Relaxed structures from a DFT study of the asymmetric 90.0° tilt grain boundary about [110], (-1 1 0)/(0 0 -1) in fcc Cu

They can include metastable forms and reference structures, such as a clean host or a free molecule. Learned potentials proposed many of the starting structures, and made any amorphous part.

A form of the boundary (Cu348), relaxed in r2SCAN:
348
Lattice="5.0567 0 0.0055 0 25.1566 0.0138 -1.2432 3.6067 31.6415" pbc="T T T"
Cu 1.898 18.851 0.548
Cu 4.426 18.851 0.548
Cu 1.898 11.692 0.647
Cu 4.427 11.692 0.647
Cu 1.899 15.271 0.588
Cu 4.427 15.271 0.588
Cu 1.898 22.466 0.573
Cu 4.426 22.466 0.573
Cu 1.899 0.891 0.651
Cu 4.427 0.891 0.651
Cu 1.899 4.491 0.702
Cu 4.427 4.491 0.702
Cu 1.899 8.102 0.7
Cu 4.427 8.102 0.7
Cu 0.639 17.057 1.834
Cu 3.167 17.057 1.834
Cu 0.638 20.654 1.797
Cu 3.166 20.654 1.797
Cu 0.639 2.667 1.946
Cu 3.167 2.667 1.946
Cu 0.638 9.899 1.945
Cu 3.166 9.899 1.945
Cu 0.639 13.512 1.892
Cu 3.167 13.512 1.892
Cu 0.639 24.259 1.877
Cu 3.168 24.259 1.877
Cu 0.639 6.302 1.968
Cu 3.168 6.302 1.968
Cu 1.908 18.837 3.06
Cu 4.436 18.837 3.06
Cu 1.907 22.47 3.075
Cu 4.436 22.47 3.075
Cu 1.909 0.854 3.199
Cu 4.437 0.854 3.199
Cu 1.906 4.476 3.193
Cu 4.435 4.476 3.193
Cu 1.908 8.103 3.237
Cu 4.436 8.103 3.237
Cu 1.906 11.721 3.156
Cu 4.434 11.721 3.156
Cu 1.908 15.318 3.15
Cu 4.436 15.319 3.15
Cu 0.649 20.652 4.267
Cu 3.177 20.652 4.267
Cu 0.646 13.597 4.424
Cu 3.175 13.597 4.424
Cu 0.648 17.07 4.408
Cu 3.176 17.07 4.408
Cu 0.648 24.247 4.431
Cu 3.176 24.247 4.431
Cu 0.648 2.592 4.46
Cu 3.177 2.592 4.46
Cu 0.647 6.344 4.481
Cu 3.176 6.344 4.481
Cu 0.648 9.864 4.466
Cu 3.176 9.865 4.466
Cu 1.917 4.454 5.614
Cu 4.446 4.454 5.614
Cu 1.917 11.75 5.583
Cu 4.445 11.75 5.583
Cu 1.917 18.961 5.554
Cu 4.445 18.961 5.554
Cu 1.917 22.349 5.557
Cu 4.446 22.35 5.557
Cu 1.918 0.809 5.91
Cu 4.446 0.809 5.911
Cu 1.916 8.109 5.949
Cu 4.445 8.11 5.949
Cu 1.916 15.36 5.875
Cu 4.444 15.361 5.876
Cu 0.656 2.796 6.903
Cu 3.184 2.796 6.903
Cu 0.656 6.088 6.917
Cu 3.184 6.088 6.917
Cu 0.655 10.134 6.907
Cu 3.183 10.134 6.907
Cu 0.656 13.392 6.887
Cu 3.184 13.392 6.887
Cu 0.655 17.359 6.87
Cu 3.183 17.359 6.87
Cu 0.656 20.659 6.855
Cu 3.185 20.659 6.855
Cu 0.657 23.949 6.88
Cu 3.185 23.948 6.88
Cu 1.921 19.2 8.395
Cu 4.45 19.198 8.394
Cu 1.922 22.136 8.392
Cu 4.451 22.136 8.392
Cu 1.921 4.397 8.465
Cu 4.45 4.397 8.465
Cu 1.92 11.807 8.464
Cu 4.449 11.806 8.464
Cu 1.92 1.828 8.711
Cu 4.448 1.829 8.711
Cu 1.921 14.37 8.697
Cu 4.45 14.367 8.697
Cu 1.921 6.914 8.779
Cu 4.449 6.913 8.779
Cu 1.919 9.288 8.765
Cu 4.448 9.287 8.765
Cu 1.919 16.748 8.807
Cu 4.447 16.746 8.806
Cu 1.921 24.605 8.801
Cu 4.45 24.606 8.801
Cu 0.66 20.674 10.139
Cu 3.188 20.674 10.139
Cu 0.658 3.146 10.41
Cu 3.186 3.146 10.41
Cu 0.657 5.58 10.447
Cu 3.186 5.58 10.447
Cu 0.657 10.62 10.439
Cu 3.185 10.62 10.439
Cu 0.658 13.054 10.406
Cu 3.186 13.054 10.406
Cu 0.656 18.172 10.383
Cu 3.185 18.172 10.383
Cu 0.658 23.179 10.377
Cu 3.187 23.179 10.377
Cu 0.656 15.558 10.535
Cu 3.185 15.558 10.535
Cu 0.657 25.791 10.537
Cu 3.185 25.791 10.537
Cu 0.656 8.103 10.564
Cu 3.185 8.103 10.564
Cu 1.922 19.452 12.102
Cu 4.45 19.452 12.102
Cu 1.924 21.902 12.099
Cu 4.453 21.902 12.1
Cu 1.921 16.91 12.205
Cu 4.45 16.91 12.205
Cu 1.923 24.441 12.204
Cu 4.451 24.441 12.204
Cu 1.922 1.879 12.267
Cu 4.45 1.879 12.267
Cu 1.922 4.351 12.261
Cu 4.451 4.351 12.261
Cu 1.922 6.831 12.299
Cu 4.451 6.831 12.299
Cu 1.922 9.373 12.298
Cu 4.45 9.373 12.298
Cu 1.922 11.849 12.257
Cu 4.451 11.849 12.257
Cu 1.922 14.32 12.267
Cu 4.45 14.32 12.267
Cu 0.658 18.187 13.948
Cu 3.187 18.187 13.948
Cu 0.659 20.678 13.935
Cu 3.187 20.678 13.935
Cu 0.66 23.169 13.948
Cu 3.189 23.169 13.948
Cu 0.658 15.638 13.998
Cu 3.187 15.638 13.998
Cu 0.659 25.718 13.996
Cu 3.187 25.718 13.996
Cu 0.658 3.099 14.072
Cu 3.187 3.099 14.072
Cu 0.659 5.591 14.092
Cu 3.188 5.591 14.092
Cu 0.659 8.102 14.085
Cu 3.187 8.102 14.085
Cu 0.658 10.612 14.091
Cu 3.187 10.612 14.091
Cu 0.659 13.101 14.072
Cu 3.187 13.101 14.072
Cu -0.605 16.92 15.748
Cu -0.604 19.429 15.746
Cu -0.604 21.928 15.746
Cu -0.604 24.439 15.747
Cu -0.605 1.812 15.82
Cu 1.924 1.812 15.82
Cu -0.605 14.39 15.82
Cu 1.924 14.39 15.82
Cu 1.924 16.92 15.753
Cu 1.924 19.429 15.751
Cu 1.924 21.928 15.751
Cu 1.924 24.439 15.753
Cu -0.605 4.342 15.888
Cu 1.923 4.342 15.888
Cu -0.605 6.853 15.89
Cu 1.924 6.853 15.89
Cu -0.605 9.352 15.89
Cu 1.924 9.352 15.89
Cu -0.604 11.861 15.888
Cu 1.924 11.861 15.888
Cu 0.661 18.169 17.55
Cu 3.189 18.169 17.55
Cu 0.66 23.19 17.549
Cu 3.188 23.19 17.549
Cu 0.66 3.063 17.645
Cu 3.189 3.063 17.645
Cu 0.661 13.142 17.643
Cu 3.189 13.142 17.643
Cu 0.66 15.679 17.569
Cu 3.189 15.679 17.569
Cu 0.661 20.679 17.556
Cu 3.189 20.679 17.556
Cu 0.661 25.681 17.569
Cu 3.189 25.681 17.569
Cu 0.659 5.612 17.693
Cu 3.187 5.612 17.693
Cu 0.66 8.102 17.706
Cu 3.188 8.102 17.706
Cu 0.661 10.594 17.693
Cu 3.189 10.594 17.693
Cu -0.602 19.407 19.342
Cu 1.926 19.407 19.342
Cu -0.603 21.95 19.342
Cu 1.925 21.95 19.342
Cu -0.604 4.34 19.437
Cu 1.925 4.34 19.437
Cu -0.602 11.87 19.436
Cu 1.926 11.87 19.436
Cu -0.603 14.46 19.374
Cu 1.926 14.46 19.374
Cu -0.603 16.932 19.384
Cu 1.925 16.932 19.384
Cu -0.603 24.429 19.38
Cu 1.925 24.429 19.38
Cu -0.603 26.902 19.374
Cu 1.926 26.902 19.374
Cu -0.605 6.878 19.541
Cu 1.923 6.879 19.541
Cu -0.603 9.329 19.538
Cu 1.926 9.329 19.539
Cu 0.662 2.989 21.104
Cu 3.191 2.989 21.104
Cu 0.663 13.223 21.106
Cu 3.191 13.223 21.106
Cu 0.663 20.677 21.077
Cu 3.191 20.677 21.077
Cu 0.662 15.726 21.235
Cu 3.189 15.726 21.235
Cu 0.662 18.16 21.201
Cu 3.191 18.16 21.201
Cu 0.662 23.201 21.194
Cu 3.19 23.201 21.194
Cu 0.662 25.634 21.231
Cu 3.19 25.634 21.231
Cu 0.661 5.602 21.264
Cu 3.189 5.602 21.264
Cu 0.662 10.609 21.258
Cu 3.191 10.609 21.258
Cu 0.659 8.107 21.502
Cu 3.188 8.107 21.502
Cu -0.602 4.174 22.84
Cu 1.926 4.175 22.84
Cu -0.6 12.035 22.834
Cu 1.929 12.033 22.833
Cu -0.602 14.413 22.943
Cu 1.926 14.411 22.944
Cu -0.6 19.494 22.876
Cu 1.928 19.493 22.876
Cu -0.602 21.868 22.862
Cu 1.927 21.867 22.862
Cu -0.601 26.952 22.93
Cu 1.928 26.953 22.93
Cu -0.603 6.644 23.249
Cu 1.925 6.645 23.249
Cu -0.602 9.583 23.247
Cu 1.926 9.581 23.246
Cu -0.601 16.975 23.177
Cu 1.927 16.974 23.177
Cu -0.602 24.384 23.176
Cu 1.926 24.384 23.176
Cu 0.665 18.647 24.733
Cu 3.193 18.647 24.733
Cu 0.663 22.693 24.724
Cu 3.192 22.693 24.724
Cu 0.664 25.984 24.738
Cu 3.192 25.984 24.738
Cu 0.663 4.832 24.761
Cu 3.191 4.832 24.761
Cu 0.663 8.121 24.786
Cu 3.192 8.121 24.786
Cu 0.665 11.422 24.771
Cu 3.193 11.422 24.771
Cu 0.664 15.389 24.754
Cu 3.192 15.389 24.754
Cu -0.597 20.671 25.691
Cu 1.931 20.671 25.692
Cu -0.598 27.972 25.73
Cu 1.93 27.972 25.731
Cu -0.597 13.42 25.765
Cu 1.932 13.42 25.766
Cu -0.598 24.326 26.027
Cu 1.93 24.326 26.027
Cu -0.598 6.431 26.083
Cu 1.93 6.431 26.083
Cu -0.598 9.82 26.087
Cu 1.931 9.82 26.087
Cu -0.597 17.031 26.058
Cu 1.931 17.031 26.058
Cu 0.672 4.534 27.21
Cu 3.2 4.534 27.21
Cu 0.672 11.711 27.233
Cu 3.2 11.711 27.233
Cu 0.673 15.183 27.217
Cu 3.201 15.183 27.217
Cu 0.672 18.916 27.175
Cu 3.2 18.916 27.175
Cu 0.672 22.437 27.16
Cu 3.2 22.437 27.16
Cu 0.671 26.189 27.181
Cu 3.199 26.189 27.181
Cu 0.67 8.128 27.374
Cu 3.199 8.128 27.374
Cu -0.589 20.677 28.404
Cu 1.94 20.677 28.404
Cu -0.587 24.305 28.448
Cu 1.941 24.305 28.448
Cu -0.589 27.926 28.442
Cu 1.939 27.926 28.442
Cu -0.589 13.462 28.491
Cu 1.94 13.462 28.491
Cu -0.586 17.059 28.485
Cu 1.942 17.059 28.485
Cu -0.588 6.311 28.566
Cu 1.94 6.311 28.565
Cu -0.588 9.943 28.581
Cu 1.94 9.943 28.581
Cu 0.681 15.269 29.749
Cu 3.209 15.269 29.749
Cu 0.681 18.881 29.696
Cu 3.21 18.881 29.696
Cu 0.68 22.479 29.673
Cu 3.208 22.479 29.673
Cu 0.681 26.114 29.695
Cu 3.209 26.114 29.695
Cu 0.68 4.521 29.764
Cu 3.208 4.521 29.764
Cu 0.682 8.127 29.843
Cu 3.21 8.127 29.843
Cu 0.68 11.723 29.807
Cu 3.209 11.723 29.807
Cu -0.579 20.679 30.941
Cu 1.949 20.679 30.941
Cu -0.58 24.289 30.939
Cu 1.949 24.289 30.939
Cu -0.579 17.089 30.994
Cu 1.949 17.089 30.994
Cu -0.579 27.89 30.99
Cu 1.949 27.89 30.99
Cu -0.579 6.314 31.068
Cu 1.95 6.314 31.068
Cu -0.579 9.93 31.093
Cu 1.95 9.93 31.093
Cu -0.579 13.51 31.052
Cu 1.949 13.51 31.052

A form of the boundary (Cu360), relaxed in r2SCAN:
360
Lattice="5.0567 0 0.005 0 25.1566 0.0146 2.548 -7.383 32.7201" pbc="T T T"
Cu 0.634 0.908 0.634
Cu 3.162 0.908 0.634
Cu 0.634 8.094 0.636
Cu 3.162 8.094 0.636
Cu 0.635 11.695 0.624
Cu 3.164 11.695 0.624
Cu 0.635 15.281 0.639
Cu 3.164 15.281 0.639
Cu 0.636 18.847 0.618
Cu 3.164 18.847 0.618
Cu 0.635 22.418 0.603
Cu 3.163 22.418 0.603
Cu 0.633 4.517 0.67
Cu 3.162 4.517 0.67
Cu 1.901 2.722 1.908
Cu 4.43 2.722 1.908
Cu 1.903 6.288 1.912
Cu 4.431 6.288 1.912
Cu 1.905 9.916 1.874
Cu 4.433 9.916 1.874
Cu 1.905 13.519 1.902
Cu 4.433 13.519 1.902
Cu 1.905 17.069 1.901
Cu 4.433 17.069 1.901
Cu 1.903 20.61 1.877
Cu 4.431 20.61 1.878
Cu 1.903 24.221 1.856
Cu 4.432 24.221 1.856
Cu 0.644 0.846 3.118
Cu 3.173 0.846 3.118
Cu 0.646 8.143 3.134
Cu 3.174 8.143 3.134
Cu 0.644 11.727 3.131
Cu 3.172 11.727 3.131
Cu 0.643 22.407 3.109
Cu 3.171 22.407 3.109
Cu 0.645 15.33 3.194
Cu 3.173 15.33 3.194
Cu 0.644 18.814 3.182
Cu 3.172 18.814 3.182
Cu 0.645 4.5 3.289
Cu 3.174 4.5 3.289
Cu 1.914 2.579 4.35
Cu 4.443 2.579 4.349
Cu 1.911 -0.918 4.359
Cu 4.439 -0.918 4.359
Cu 1.916 6.411 4.36
Cu 4.444 6.411 4.36
Cu 1.913 9.897 4.381
Cu 4.441 9.897 4.381
Cu 1.911 13.566 4.42
Cu 4.44 13.566 4.42
Cu 1.913 20.58 4.404
Cu 4.441 20.58 4.404
Cu 1.912 17.078 4.513
Cu 4.44 17.078 4.513
Cu 0.652 11.748 5.59
Cu 3.18 11.748 5.59
Cu 0.652 22.4 5.573
Cu 3.181 22.4 5.573
Cu 0.651 0.856 5.775
Cu 3.18 0.855 5.775
Cu 0.654 8.111 5.805
Cu 3.182 8.111 5.805
Cu 0.649 15.35 5.796
Cu 3.178 15.35 5.796
Cu 0.651 18.809 5.792
Cu 3.18 18.809 5.792
Cu 0.652 3.281 6.288
Cu 3.181 3.28 6.289
Cu 0.654 5.654 6.279
Cu 3.182 5.653 6.278
Cu 1.92 -1.049 6.802
Cu 4.448 -1.049 6.802
Cu 1.919 10.034 6.813
Cu 4.448 10.034 6.813
Cu 1.919 13.424 6.915
Cu 4.448 13.424 6.915
Cu 1.918 20.737 6.903
Cu 4.447 20.737 6.902
Cu 1.918 17.086 7.32
Cu 4.447 17.086 7.319
Cu 1.917 1.858 7.891
Cu 4.445 1.858 7.891
Cu 1.92 7.066 7.887
Cu 4.448 7.066 7.887
Cu 1.917 4.462 8.063
Cu 4.445 4.462 8.063
Cu 0.657 11.718 8.219
Cu 3.186 11.718 8.224
Cu 0.658 15.026 8.241
Cu 3.187 15.026 8.246
Cu 0.655 19.152 8.242
Cu 3.184 19.152 8.247
Cu 0.656 22.426 8.228
Cu 3.185 22.426 8.233
Cu 3.187 -0.15 8.638
Cu 5.715 -0.15 8.638
Cu 3.183 9.087 8.62
Cu 5.712 9.087 8.62
Cu 3.181 3.16 9.772
Cu 5.709 3.16 9.772
Cu 3.183 5.756 9.763
Cu 5.711 5.756 9.763
Cu 1.923 13.315 9.781
Cu 4.452 13.315 9.781
Cu 1.92 20.862 9.82
Cu 4.448 20.862 9.82
Cu 1.923 -1.683 10.132
Cu 4.451 -1.683 10.132
Cu 1.92 10.648 10.088
Cu 4.449 10.648 10.088
Cu 1.923 15.912 10.086
Cu 4.451 15.912 10.085
Cu 1.92 18.311 10.109
Cu 4.448 18.312 10.109
Cu 1.925 1.035 10.34
Cu 4.454 1.035 10.341
Cu 1.919 7.888 10.312
Cu 4.447 7.888 10.312
Cu 1.918 4.459 11.614
Cu 4.446 4.459 11.614
Cu 3.186 12.032 11.708
Cu 5.714 12.032 11.708
Cu 3.187 14.522 11.721
Cu 5.715 14.522 11.721
Cu 3.183 19.672 11.775
Cu 5.712 19.672 11.775
Cu 3.186 22.13 11.789
Cu 5.715 22.13 11.789
Cu 3.189 -0.439 11.929
Cu 5.717 -0.439 11.929
Cu 3.185 9.39 11.857
Cu 5.713 9.39 11.857
Cu 3.184 17.106 11.872
Cu 5.713 17.106 11.872
Cu 3.192 2.218 12.085
Cu 5.72 2.218 12.085
Cu 3.184 6.705 12.053
Cu 5.712 6.705 12.053
Cu 1.921 10.738 13.541
Cu 4.449 10.738 13.541
Cu 1.922 13.274 13.52
Cu 4.45 13.274 13.52
Cu 1.921 15.806 13.559
Cu 4.449 15.806 13.559
Cu 1.919 18.396 13.6
Cu 4.448 18.396 13.6
Cu 1.921 20.891 13.615
Cu 4.449 20.891 13.614
Cu 1.924 -1.769 13.654
Cu 4.452 -1.769 13.654
Cu 1.92 8.184 13.677
Cu 4.449 8.184 13.677
Cu 1.926 0.765 13.753
Cu 4.454 0.765 13.753
Cu 1.929 3.275 13.892
Cu 4.458 3.275 13.892
Cu 1.922 5.674 13.869
Cu 4.45 5.674 13.869
Cu 3.185 12.008 15.309
Cu 5.714 12.008 15.309
Cu 3.184 14.558 15.307
Cu 5.713 14.558 15.307
Cu 3.186 9.5 15.406
Cu 5.714 9.5 15.406
Cu 3.183 17.101 15.351
Cu 5.711 17.101 15.351
Cu 3.184 19.618 15.424
Cu 5.713 19.618 15.424
Cu 3.187 -3.044 15.457
Cu 5.715 -3.044 15.457
Cu 3.189 -0.542 15.514
Cu 5.718 -0.542 15.514
Cu 3.191 1.963 15.614
Cu 5.72 1.963 15.614
Cu 3.186 7.01 15.569
Cu 5.715 7.01 15.569
Cu 3.189 4.495 15.676
Cu 5.717 4.495 15.676
Cu 1.92 13.297 17.046
Cu 4.449 13.297 17.046
Cu 1.918 15.829 17.108
Cu 4.446 15.829 17.108
Cu 1.923 10.782 17.153
Cu 4.451 10.782 17.153
Cu 1.919 18.335 17.208
Cu 4.448 18.335 17.208
Cu 1.925 -1.826 17.298
Cu 4.453 -1.826 17.298
Cu 1.923 8.293 17.315
Cu 4.452 8.293 17.315
Cu 1.922 20.836 17.265
Cu 4.45 20.836 17.265
Cu 1.926 0.691 17.371
Cu 4.454 0.691 17.371
Cu 1.924 3.235 17.415
Cu 4.453 3.235 17.415
Cu 1.923 5.784 17.413
Cu 4.452 5.784 17.413
Cu 3.18 14.517 18.83
Cu 5.708 14.517 18.83
Cu 3.187 12.119 18.853
Cu 5.715 12.118 18.853
Cu 3.189 9.609 19.045
Cu 5.717 9.609 19.045
Cu 3.183 17.028 18.968
Cu 5.711 17.028 18.968
Cu 3.188 -3.098 19.107
Cu 5.717 -3.098 19.107
Cu 3.19 -0.604 19.122
Cu 5.718 -0.604 19.122
Cu 3.185 19.561 19.068
Cu 5.713 19.561 19.068
Cu 3.188 1.987 19.163
Cu 5.716 1.987 19.163
Cu 3.187 4.519 19.202
Cu 5.716 4.519 19.202
Cu 3.188 7.054 19.18
Cu 5.716 7.054 19.18
Cu 1.917 15.575 20.636
Cu 4.445 15.575 20.636
Cu 1.925 11.087 20.669
Cu 4.453 11.087 20.669
Cu 1.924 0.686 20.85
Cu 4.453 0.686 20.85
Cu 1.92 18.231 20.793
Cu 4.448 18.231 20.793
Cu 1.922 -4.337 20.933
Cu 4.451 -4.337 20.933
Cu 1.926 -1.879 20.947
Cu 4.454 -1.879 20.947
Cu 1.924 8.402 20.865
Cu 4.453 8.402 20.865
Cu 1.922 3.271 21
Cu 4.45 3.271 21
Cu 1.923 5.76 21.013
Cu 4.451 5.76 21.013
Cu 3.191 13.334 21.108
Cu 5.719 13.334 21.108
Cu 3.19 9.905 22.41
Cu 5.718 9.905 22.41
Cu 3.184 16.758 22.381
Cu 5.712 16.758 22.381
Cu 3.189 -0.52 22.613
Cu 5.717 -0.519 22.613
Cu 3.186 1.88 22.636
Cu 5.714 1.881 22.636
Cu 3.188 7.145 22.634
Cu 5.717 7.145 22.634
Cu 3.186 19.475 22.589
Cu 5.714 19.475 22.589
Cu 3.189 -3.07 22.902
Cu 5.718 -3.069 22.902
Cu 3.185 4.477 22.941
Cu 5.714 4.477 22.941
Cu 1.928 14.632 22.95
Cu 4.456 14.633 22.95
Cu 1.926 12.037 22.959
Cu 4.454 12.037 22.959
Cu 1.926 8.705 24.102
Cu 4.454 8.705 24.102
Cu 1.922 17.942 24.084
Cu 4.45 17.942 24.084
Cu 1.924 -4.634 24.489
Cu 4.453 -4.634 24.489
Cu 1.925 -1.36 24.475
Cu 4.453 -1.36 24.475
Cu 1.922 2.767 24.476
Cu 4.451 2.767 24.476
Cu 1.923 6.075 24.498
Cu 4.451 6.075 24.498
Cu 3.192 13.331 24.659
Cu 5.72 13.331 24.659
Cu 3.189 10.727 24.835
Cu 5.717 10.727 24.835
Cu 3.192 15.934 24.831
Cu 5.721 15.934 24.831
Cu 3.191 0.706 25.403
Cu 5.719 0.706 25.402
Cu 3.19 -2.944 25.819
Cu 5.719 -2.944 25.819
Cu 3.189 4.369 25.806
Cu 5.718 4.369 25.806
Cu 3.19 7.759 25.909
Cu 5.718 7.759 25.909
Cu 3.189 18.841 25.92
Cu 5.717 18.841 25.92
Cu 4.455 12.139 26.444
Cu 6.983 12.139 26.443
Cu 4.457 14.512 26.433
Cu 6.985 14.512 26.433
Cu 4.457 -1.016 26.93
Cu 6.986 -1.016 26.93
Cu 4.46 2.442 26.926
Cu 6.988 2.442 26.926
Cu 4.455 9.681 26.917
Cu 6.983 9.681 26.917
Cu 4.458 16.937 26.947
Cu 6.986 16.937 26.947
Cu 4.457 -4.608 27.149
Cu 6.985 -4.608 27.149
Cu 4.457 6.045 27.132
Cu 6.985 6.045 27.132
Cu 3.197 0.714 28.209
Cu 5.726 0.714 28.209
Cu 3.196 -2.787 28.318
Cu 5.724 -2.787 28.318
Cu 3.197 4.227 28.302
Cu 5.726 4.227 28.302
Cu 3.196 7.896 28.341
Cu 5.724 7.896 28.341
Cu 3.193 11.382 28.362
Cu 5.721 11.382 28.362
Cu 3.195 15.214 28.372
Cu 5.723 15.214 28.372
Cu 3.198 18.711 28.363
Cu 5.727 18.711 28.363
Cu 4.463 13.292 29.433
Cu 6.992 13.292 29.433
Cu 4.465 -1.022 29.54
Cu 6.993 -1.022 29.54
Cu 4.464 2.463 29.528
Cu 6.992 2.463 29.528
Cu 4.466 -4.614 29.613
Cu 6.994 -4.614 29.613
Cu 4.465 6.066 29.59
Cu 6.993 6.066 29.59
Cu 4.463 9.649 29.588
Cu 6.991 9.649 29.588
Cu 4.465 16.947 29.604
Cu 6.993 16.946 29.604
Cu 3.206 -2.817 30.844
Cu 5.734 -2.817 30.844
Cu 3.204 0.723 30.821
Cu 5.732 0.723 30.821
Cu 3.204 4.274 30.82
Cu 5.733 4.274 30.82
Cu 3.204 7.877 30.848
Cu 5.732 7.877 30.848
Cu 3.206 11.504 30.81
Cu 5.735 11.504 30.81
Cu 3.208 15.071 30.814
Cu 5.736 15.071 30.814
Cu 3.206 -6.428 30.866
Cu 5.734 -6.428 30.866
Cu 4.474 -4.626 32.119
Cu 7.003 -4.625 32.119
Cu 4.473 -1.054 32.104
Cu 7.001 -1.054 32.104
Cu 4.474 2.511 32.083
Cu 7.002 2.511 32.083
Cu 4.474 6.097 32.098
Cu 7.002 6.097 32.098
Cu 4.475 9.698 32.086
Cu 7.004 9.698 32.086
Cu 4.475 13.276 32.051
Cu 7.004 13.276 32.051
Cu 4.475 16.884 32.088
Cu 7.004 16.884 32.088
